Relaxed structures from a DFT study of F on O's site in amorphous In-Ga-Zn oxide (In:Ga:Zn = 4:2:3)

They can include metastable forms and reference structures, such as a clean host or a free molecule. Learned potentials proposed many of the starting structures, and made any amorphous part.

A periodic cell (FGa16In32O95Zn24, charge +1), relaxed in r2SCAN:
168
Lattice="12.9624 0 0 0 12.9624 0 0 0 12.9624" pbc="T T T"
Ga 0.825 9.07 0.018
In 1.108 5.638 0.271
O 2.363 10.063 0.291
Zn 4.618 4.238 0.519
Zn 2.646 1.663 0.65
Zn 1.548 11.835 0.655
O 9.564 12.294 0.654
Zn 4.967 11.78 0.805
O 12.638 11.99 0.776
O 9.727 5.164 0.9
Ga 9.613 1.119 1
In 6.294 1.704 1.021
O 12.876 4.104 1.169
O 7.606 7.57 1.209
O 12.437 9.036 1.225
O 3.111 12.732 1.203
In 9.754 7.349 1.285
O 4.057 7.388 1.327
In 7.453 9.63 1.369
In 11.012 10.762 1.384
O 11.257 1.705 1.484
O 6.269 3.669 1.508
Zn 5.91 6.693 1.462
O 1.059 1.808 1.746
Zn 3.482 9.231 1.75
O 5.253 10.101 1.863
Zn 11.189 4.763 1.983
O 9.564 9.398 2.111
O 5.565 0.111 2.226
O 8.213 1.266 2.225
O 1.155 6.374 2.161
O 3.786 4.413 2.431
In 12.634 0.294 2.549
O 11.185 6.763 2.693
In 3.08 6.41 2.932
Ga 0.366 3.202 2.952
In 0.057 7.96 2.979
Zn 7.332 12.638 3.011
O 2.197 8.762 3.142
O 7.547 10.75 3.222
O 11.141 11.939 3.182
In 3.4 12.733 3.216
Ga 6.22 4.171 3.259
O 6.081 6.004 3.28
O 11.75 4.026 3.689
Ga 3.404 3.228 3.809
O 1.31 12.153 3.824
Zn 8.62 1.937 4.035
O 7.823 3.723 4.021
Zn 9.082 9.739 4.049
O 12.9 1.707 4.127
O 1.697 3.874 4.092
In 5.697 10.23 4.079
Zn 1.745 10.239 4.346
O 3.231 1.447 4.358
Zn 11.229 5.817 4.408
O 12.57 9.486 4.378
O 3.865 11.133 4.43
O 5.129 3.297 4.54
Ga 6.64 7.123 4.602
O 5.226 8.286 4.627
O 8.238 8.068 4.709
O 7.366 0.52 4.829
O 2.938 6.331 4.985
O 12.903 6.686 5.001
In 11.742 11.339 5.066
Zn 11.528 2.556 5.202
In 1.286 0.66 5.5
In 5.725 1.605 5.598
O 9.669 2.291 5.62
In 1.251 5.207 5.627
O 9.707 10.793 5.639
O 9.939 5.539 5.758
In 8.212 4.242 5.936
O 6.455 10.882 5.945
In 3.578 8.057 5.954
Zn 8.053 11.953 5.963
O 1.855 9.28 6.143
O 12.304 0.06 6.159
O 6.998 6.123 6.176
In 12.914 8.375 6.239
Zn 4.071 11.433 6.393
O 12.57 3.765 6.532
In 8.979 7.256 6.503
O 4.83 0.285 6.883
O 2.302 12.194 6.878
O 1.972 1.958 7.003
O 6.939 2.702 6.989
O 10.861 7.96 7.036
O 12.411 10.336 6.994
O 4.242 9.644 7.23
Zn 10.982 4.564 7.254
O 1.878 4.812 7.567
O 4.385 6.819 7.562
F 8.398 9.297 7.584
Zn 6.208 9.961 7.595
In 10.452 9.973 7.624
In 8.973 1.874 7.674
Ga 0.927 3.218 7.813
O 9.174 3.999 7.775
O 7.972 12.887 7.842
Zn 3.211 0.801 7.938
Ga 6.311 6.504 7.947
Zn 11.826 0 8.025
In 1.269 10.779 7.959
O 0.272 7.702 8.283
Zn 5.993 12.863 8.443
O 10.791 1.56 8.504
O 8.263 6.671 8.475
O 5.81 4.845 8.735
In 3.601 5.205 8.694
O 6.246 8.268 8.685
O 10.466 11.677 8.683
Ga 6.424 3.105 8.795
Ga 11.493 7.318 8.838
O 11.021 5.526 8.952
In 4.139 8.565 9.072
O 5.753 11.111 9.162
O 5.54 1.597 9.31
Ga 8.815 12.051 9.277
O 0.22 12.211 9.264
O 0.368 2.649 9.433
Zn 8.989 5.042 9.401
O 10.39 8.736 9.539
O 2.237 9.671 9.495
O 8.037 2.652 9.681
In 8.264 8.429 9.748
O 3.153 0.335 9.807
O 3.341 3.537 9.848
O 3.134 6.866 10.032
Zn 11.434 2.265 10.097
In 1.159 7.79 10.209
In 1.221 0.908 10.333
O 8.262 10.584 10.267
Zn 11.981 5.175 10.643
O 12.134 7.178 10.716
O 8.984 0.055 10.849
In 4.65 1.039 11.128
In 6.178 10.305 11.088
Ga 8.073 1.626 11.183
Ga 2.24 3.878 11.209
O 0.801 5.028 11.24
O 8.508 5.186 11.242
O 4.344 9.097 11.18
In 2.995 10.819 11.184
In 12.354 11.739 11.331
O 12.174 0.921 11.383
O 7.049 8.321 11.368
Ga 11.135 8.77 11.362
O 12.941 9.577 11.369
O 11.155 3.632 11.539
O 1.485 12.153 11.666
O 4.713 11.867 11.846
O 6.589 1.046 12.046
O 1.615 2.295 12.001
O 10.645 10.617 11.953
Ga 8.952 11.494 12.02
Zn 7.408 6.583 12.074
In 3.888 7.045 12.105
O 1.68 7.547 12.332
O 9.868 7.911 12.301
Ga 9.522 4.159 12.369
O 3.032 4.966 12.579
O 5.621 5.916 12.616
O 8.952 2.373 12.66
O 7.31 10.957 12.786
O 4.351 2.206 12.932
In 12.574 2.369 12.912

A periodic cell (FGa16In32O95Zn24, charge +1), relaxed in HSE06:
168
Lattice="12.9624 0 0 0 12.9624 0 0 0 12.9624" pbc="T T T"
Ga 0.828 9.058 0.021
In 1.109 5.634 0.274
O 2.368 10.047 0.282
Zn 4.608 4.225 0.527
Zn 2.633 1.642 0.64
Zn 1.552 11.815 0.649
O 9.571 12.287 0.642
Zn 4.954 11.778 0.811
O 12.642 11.986 0.774
O 9.725 5.171 0.894
Ga 9.609 1.112 0.99
In 6.285 1.703 1.021
O 12.88 4.104 1.169
O 7.602 7.603 1.233
O 12.459 9.058 1.242
O 3.101 12.722 1.221
O 4.05 7.371 1.333
In 9.737 7.355 1.288
In 7.457 9.649 1.381
In 11.016 10.764 1.381
O 11.255 1.691 1.465
O 6.245 3.649 1.532
Zn 5.919 6.702 1.468
O 1.038 1.806 1.742
Zn 3.489 9.217 1.752
O 5.255 10.101 1.872
Zn 11.204 4.793 1.966
O 1.151 6.392 2.146
O 9.567 9.412 2.106
O 5.564 0.118 2.212
O 8.218 1.262 2.219
In 12.626 0.297 2.541
O 3.796 4.415 2.464
O 11.18 6.778 2.688
In 3.062 6.4 2.926
Ga 0.349 3.193 2.952
In 0.056 7.968 2.978
Zn 7.316 12.647 3.015
O 2.183 8.767 3.127
O 7.536 10.751 3.228
O 11.171 11.922 3.176
In 3.38 12.724 3.224
Ga 6.174 4.164 3.279
O 6.096 5.999 3.288
O 11.738 4.031 3.676
Ga 3.375 3.215 3.819
O 1.305 12.141 3.828
Zn 8.61 1.945 4.033
Zn 9.074 9.73 4.048
O 12.876 1.7 4.123
O 7.767 3.703 4.06
O 1.677 3.889 4.081
In 5.699 10.226 4.088
O 3.141 1.443 4.312
Zn 1.736 10.225 4.349
Zn 11.239 5.824 4.405
O 12.572 9.472 4.396
O 3.887 11.147 4.426
O 5.097 3.249 4.548
Ga 6.646 7.115 4.611
O 8.243 8.056 4.724
O 5.244 8.289 4.651
O 7.371 0.521 4.831
O 2.932 6.347 4.971
O 12.909 6.684 5.015
In 11.747 11.321 5.059
Zn 11.52 2.591 5.191
In 1.27 0.648 5.487
In 5.774 1.617 5.629
O 9.663 2.305 5.625
In 1.262 5.214 5.62
O 9.722 10.786 5.63
O 9.937 5.543 5.754
In 8.226 4.244 5.942
O 6.457 10.881 5.946
In 3.589 8.054 5.957
Zn 8.056 11.949 5.972
O 1.869 9.259 6.132
O 12.321 0.013 6.158
O 7.004 6.118 6.181
In 12.934 8.371 6.248
Zn 4.064 11.434 6.392
O 12.567 3.776 6.535
In 8.988 7.251 6.505
O 4.832 0.304 6.874
O 2.299 12.185 6.889
O 1.948 1.943 6.981
O 6.951 2.714 7.008
O 10.864 7.96 7.037
O 12.43 10.314 7.009
O 4.237 9.639 7.241
Zn 10.984 4.584 7.261
O 1.899 4.793 7.538
O 4.378 6.818 7.562
F 8.408 9.308 7.58
Zn 6.198 9.966 7.598
In 10.468 9.965 7.61
In 8.979 1.89 7.686
Ga 0.93 3.213 7.796
O 9.177 4.006 7.777
O 7.977 12.905 7.843
Zn 3.202 0.807 7.923
Ga 6.309 6.5 7.942
In 1.26 10.799 7.98
Zn 11.816 12.959 8.023
O 0.281 7.697 8.283
Zn 5.995 12.874 8.439
O 10.781 1.553 8.516
O 8.266 6.687 8.464
O 10.442 11.671 8.638
O 5.807 4.849 8.734
In 3.591 5.222 8.691
O 6.24 8.259 8.673
Ga 6.426 3.112 8.809
Ga 11.504 7.327 8.839
O 11.024 5.542 8.958
In 4.143 8.565 9.072
O 5.771 11.118 9.17
O 5.554 1.602 9.331
Ga 8.814 12.051 9.268
O 0.211 12.213 9.28
O 0.383 2.635 9.416
Zn 8.999 5.066 9.395
O 10.395 8.735 9.538
O 2.241 9.684 9.499
O 8.035 2.65 9.684
In 8.27 8.444 9.719
O 3.151 0.392 9.806
O 3.334 3.583 9.853
O 3.128 6.883 10.03
Zn 11.458 2.258 10.099
In 1.164 7.817 10.204
In 1.223 0.907 10.341
O 8.269 10.582 10.254
Zn 11.981 5.191 10.654
O 12.155 7.194 10.703
O 8.966 0.048 10.842
In 4.658 1.028 11.131
In 6.191 10.294 11.081
Ga 8.07 1.623 11.183
Ga 2.234 3.879 11.215
O 8.509 5.178 11.238
O 4.358 9.089 11.171
In 3.005 10.793 11.204
O 0.79 5.013 11.269
O 7.077 8.314 11.336
O 12.195 0.92 11.394
Ga 11.145 8.782 11.355
O 12.949 9.58 11.38
In 12.376 11.745 11.352
O 11.153 3.637 11.539
O 1.506 12.141 11.658
O 4.713 11.856 11.842
O 10.661 10.632 11.93
O 1.606 2.299 12.002
Zn 7.37 6.561 12.026
Ga 8.962 11.488 12.008
O 6.587 1.061 12.055
In 3.872 7.034 12.11
O 1.679 7.541 12.325
O 9.924 7.913 12.327
Ga 9.522 4.158 12.37
O 3.024 4.966 12.589
O 5.605 5.925 12.62
O 8.958 2.37 12.651
O 7.328 10.927 12.768
O 4.343 2.192 12.924
In 12.573 2.375 12.915

A periodic cell (FGa16In32O95Zn24, charge -1), relaxed in r2SCAN:
168
Lattice="12.9624 0 0 0 12.9624 0 0 0 12.9624" pbc="T T T"
Ga 0.831 9.068 0.032
In 1.146 5.634 0.312
O 2.375 10.053 0.293
Zn 4.623 4.224 0.483
Zn 2.677 1.658 0.658
Zn 1.568 11.828 0.665
O 9.558 12.311 0.68
Zn 5.064 11.747 0.824
O 12.649 11.953 0.778
O 9.743 5.126 0.873
Ga 9.622 1.139 0.997
In 6.316 1.724 0.993
O 7.648 7.453 1.002
O 12.898 4.095 1.178
O 12.441 9.005 1.231
O 3.132 12.732 1.199
In 9.786 7.324 1.268
O 4.07 7.37 1.324
Zn 5.947 6.669 1.409
In 10.997 10.736 1.413
O 11.278 1.708 1.46
O 6.269 3.683 1.503
In 7.454 9.509 1.571
O 1.074 1.797 1.741
Zn 3.49 9.21 1.787
O 5.251 10.086 1.886
Zn 11.19 4.719 1.967
O 5.585 0.154 2.203
O 8.233 1.355 2.229
O 1.242 6.348 2.208
O 9.589 9.338 2.151
O 3.656 4.255 2.345
In 12.656 0.278 2.531
O 11.23 6.716 2.657
Ga 0.37 3.182 2.952
In 3.199 6.313 2.956
In 0.099 7.941 2.986
Zn 7.359 12.722 3.013
O 2.136 8.82 3.11
O 5.739 5.934 3.228
O 11.159 11.951 3.174
In 3.459 12.681 3.206
Ga 6.183 4.142 3.261
O 7.624 10.912 3.261
O 11.75 3.999 3.683
O 7.353 8.429 3.657
Ga 3.367 3.143 3.79
O 1.335 12.149 3.805
O 7.801 3.803 4.033
O 12.9 1.682 4.118
Zn 8.611 2.008 4.053
O 1.681 3.807 4.138
Zn 8.959 9.596 4.149
In 5.792 10.108 4.079
Zn 1.732 10.255 4.336
O 3.233 1.381 4.374
Zn 11.241 5.796 4.383
O 12.544 9.478 4.379
O 3.939 11.099 4.407
O 5.092 3.266 4.521
Ga 6.361 7.129 4.489
O 4.93 8.261 4.643
O 7.372 0.582 4.856
O 2.89 6.299 4.997
O 12.894 6.679 5.006
In 11.701 11.329 5.064
Zn 11.544 2.525 5.218
In 1.292 0.631 5.489
In 5.719 1.611 5.625
O 9.682 2.311 5.618
In 1.229 5.183 5.631
O 9.941 5.563 5.731
O 9.688 10.819 5.675
Zn 8.033 11.955 5.948
In 8.174 4.349 5.959
O 6.89 6.161 6.012
In 3.46 8.042 6.037
O 6.421 10.888 5.952
In 9.05 7.48 6.147
O 1.805 9.312 6.147
O 12.296 0.062 6.151
In 12.879 8.383 6.24
Zn 4.119 11.424 6.347
O 12.565 3.763 6.543
O 4.85 0.279 6.912
O 2.325 12.178 6.854
O 1.96 1.929 7.011
O 6.94 2.73 6.981
O 12.412 10.367 7.001
O 10.925 7.955 7.099
Zn 10.964 4.617 7.219
O 4.181 9.67 7.288
O 1.891 4.792 7.572
O 4.368 6.82 7.567
Zn 6.174 10.008 7.619
In 10.457 9.978 7.634
In 8.981 1.886 7.656
Ga 0.931 3.206 7.815
O 9.164 4.017 7.764
Ga 6.349 6.543 7.836
F 8.342 9.745 7.848
Zn 3.209 0.765 7.932
O 8.001 12.885 7.88
In 1.3 10.761 7.95
Zn 11.829 12.93 8.026
O 8.283 6.731 8.294
O 0.331 7.701 8.288
O 10.809 1.557 8.479
Zn 6.025 12.867 8.47
O 6.244 8.28 8.604
O 5.847 4.871 8.674
In 3.627 5.207 8.691
Ga 6.448 3.124 8.793
Ga 11.527 7.324 8.837
O 10.513 11.651 8.779
O 11.047 5.526 8.948
In 4.17 8.561 9.102
O 5.774 11.127 9.225
O 5.547 1.62 9.312
Zn 8.998 5.166 9.326
Ga 8.835 12.015 9.315
O 0.254 12.208 9.258
O 0.39 2.643 9.445
O 2.251 9.678 9.525
In 8.259 8.437 9.649
O 10.396 8.732 9.556
O 8.052 2.622 9.665
O 3.172 0.318 9.809
O 3.354 3.549 9.851
O 3.147 6.862 10.043
Zn 11.445 2.251 10.078
In 1.181 7.811 10.218
In 1.235 0.888 10.335
O 8.279 10.598 10.385
Zn 11.991 5.178 10.64
O 12.165 7.176 10.703
O 9.022 0.039 10.887
In 4.677 1.012 11.124
Ga 8.101 1.601 11.166
Ga 2.241 3.873 11.206
O 8.531 5.192 11.181
O 7.021 8.262 11.231
O 4.357 9.088 11.207
In 6.216 10.269 11.15
In 3.02 10.819 11.207
O 0.781 4.987 11.298
In 12.348 11.729 11.343
O 12.188 0.912 11.378
Ga 11.138 8.769 11.362
O 12.944 9.577 11.378
O 11.168 3.614 11.52
O 1.492 12.146 11.675
O 4.742 11.857 11.872
O 6.617 1.017 12.039
O 1.641 2.278 12.001
O 10.651 10.598 12.017
Zn 7.463 6.6 12.063
In 3.904 7.036 12.107
Ga 8.927 11.457 12.084
Ga 9.528 4.159 12.318
O 1.681 7.54 12.343
O 9.921 7.842 12.284
O 8.948 2.382 12.645
O 3.04 4.965 12.56
O 5.624 5.882 12.57
O 4.375 2.203 12.9
In 12.597 2.378 12.895
O 7.322 10.832 12.905

A periodic cell (FGa16In32O95Zn24, charge -1), relaxed in HSE06:
168
Lattice="12.9624 0 0 0 12.9624 0 0 0 12.9624" pbc="T T T"
Ga 0.831 9.053 0.034
In 1.146 5.63 0.311
O 2.376 10.036 0.287
Zn 4.615 4.215 0.491
Zn 2.663 1.634 0.645
Zn 1.571 11.806 0.662
O 9.566 12.306 0.665
Zn 5.048 11.744 0.826
O 12.652 11.951 0.777
O 9.742 5.131 0.873
Ga 9.617 1.132 0.989
In 6.305 1.721 0.994
O 7.644 7.474 0.991
O 12.904 4.092 1.177
O 12.46 9.027 1.248
O 3.123 12.72 1.217
In 9.772 7.329 1.271
O 4.058 7.353 1.334
O 11.277 1.692 1.444
Zn 5.95 6.675 1.422
In 10.998 10.738 1.405
O 6.246 3.66 1.528
In 7.454 9.522 1.571
O 1.055 1.792 1.738
Zn 3.494 9.197 1.793
O 5.254 10.082 1.884
Zn 11.21 4.751 1.951
O 9.587 9.347 2.134
O 5.581 0.159 2.188
O 8.237 1.349 2.224
O 1.229 6.368 2.188
O 3.667 4.265 2.377
In 12.647 0.277 2.527
O 11.222 6.732 2.657
In 3.17 6.303 2.948
Ga 0.356 3.17 2.951
In 0.094 7.951 2.988
Zn 7.339 12.727 3.015
O 2.124 8.823 3.104
O 5.763 5.931 3.238
O 11.188 11.926 3.168
In 3.438 12.674 3.215
Ga 6.15 4.134 3.281
O 7.614 10.913 3.257
O 7.329 8.433 3.632
O 11.743 4.002 3.669
Ga 3.342 3.136 3.799
O 1.33 12.136 3.808
O 12.878 1.674 4.115
Zn 8.604 2.011 4.056
O 1.663 3.824 4.126
O 7.757 3.782 4.072
Zn 8.951 9.583 4.141
In 5.799 10.104 4.081
O 3.153 1.379 4.33
Zn 1.714 10.24 4.345
Zn 11.255 5.8 4.382
O 12.551 9.466 4.4
O 3.965 11.114 4.4
O 5.068 3.221 4.527
Ga 6.37 7.132 4.495
O 4.954 8.271 4.684
O 7.375 0.581 4.857
O 2.885 6.316 4.982
O 12.904 6.678 5.019
In 11.701 11.311 5.061
Zn 11.537 2.566 5.206
In 1.276 0.615 5.478
O 9.681 2.312 5.625
In 1.242 5.191 5.627
In 5.766 1.625 5.653
O 9.944 5.562 5.726
O 9.702 10.819 5.671
In 8.181 4.364 5.967
O 6.881 6.151 6.015
In 3.47 8.042 6.043
O 6.42 10.887 5.952
Zn 8.037 11.948 5.956
In 9.074 7.488 6.126
O 12.314 0.012 6.15
O 1.815 9.293 6.151
In 12.895 8.376 6.254
Zn 4.119 11.424 6.342
O 12.563 3.778 6.547
O 4.852 0.302 6.901
O 2.326 12.168 6.86
O 1.934 1.913 6.989
O 6.953 2.743 6.997
O 12.427 10.344 7.02
O 10.938 7.956 7.105
Zn 10.963 4.638 7.229
O 4.176 9.669 7.306
O 1.914 4.769 7.544
O 4.356 6.823 7.572
Zn 6.167 10.008 7.622
In 10.466 9.971 7.62
In 8.991 1.903 7.664
Ga 0.933 3.2 7.799
O 9.164 4.025 7.764
Ga 6.35 6.54 7.832
F 8.35 9.746 7.838
Zn 3.2 0.77 7.914
O 8.007 12.905 7.879
In 1.297 10.772 7.963
Zn 11.823 12.923 8.025
O 8.277 6.737 8.294
O 0.343 7.687 8.291
O 10.8 1.547 8.493
Zn 6.029 12.88 8.464
O 6.236 8.273 8.596
O 5.84 4.872 8.669
In 3.62 5.221 8.689
O 10.493 11.645 8.738
Ga 6.452 3.131 8.804
Ga 11.538 7.331 8.84
O 11.047 5.54 8.958
In 4.174 8.559 9.103
O 5.796 11.136 9.23
O 5.563 1.625 9.332
Zn 9.001 5.185 9.328
Ga 8.834 12.018 9.305
O 0.249 12.206 9.274
O 0.404 2.63 9.429
O 2.252 9.687 9.531
In 8.263 8.444 9.621
O 10.397 8.727 9.556
O 8.051 2.629 9.67
O 3.168 0.379 9.806
O 3.348 3.592 9.858
O 3.145 6.875 10.046
Zn 11.468 2.245 10.082
In 1.188 7.828 10.213
In 1.236 0.885 10.341
O 8.288 10.599 10.372
Zn 11.989 5.194 10.654
O 12.186 7.192 10.693
O 9 0.037 10.879
In 4.682 1.004 11.124
In 6.231 10.263 11.139
Ga 8.096 1.603 11.166
Ga 2.234 3.872 11.212
O 8.533 5.194 11.188
O 7.048 8.268 11.205
O 4.37 9.079 11.2
In 3.027 10.789 11.229
O 0.773 4.976 11.319
O 12.208 0.909 11.389
Ga 11.147 8.779 11.355
O 12.952 9.58 11.39
In 12.373 11.731 11.366
O 11.168 3.618 11.524
O 1.516 12.135 11.669
O 4.738 11.849 11.865
O 6.612 1.039 12.045
O 1.627 2.282 12.001
O 10.666 10.611 11.999
Zn 7.442 6.603 12.055
In 3.892 7.026 12.113
Ga 8.935 11.452 12.069
Ga 9.527 4.161 12.322
O 1.681 7.533 12.336
O 9.981 7.836 12.308
O 8.956 2.38 12.637
O 3.031 4.963 12.571
O 5.609 5.893 12.579
O 4.364 2.191 12.893
In 12.593 2.379 12.899
O 7.337 10.811 12.887
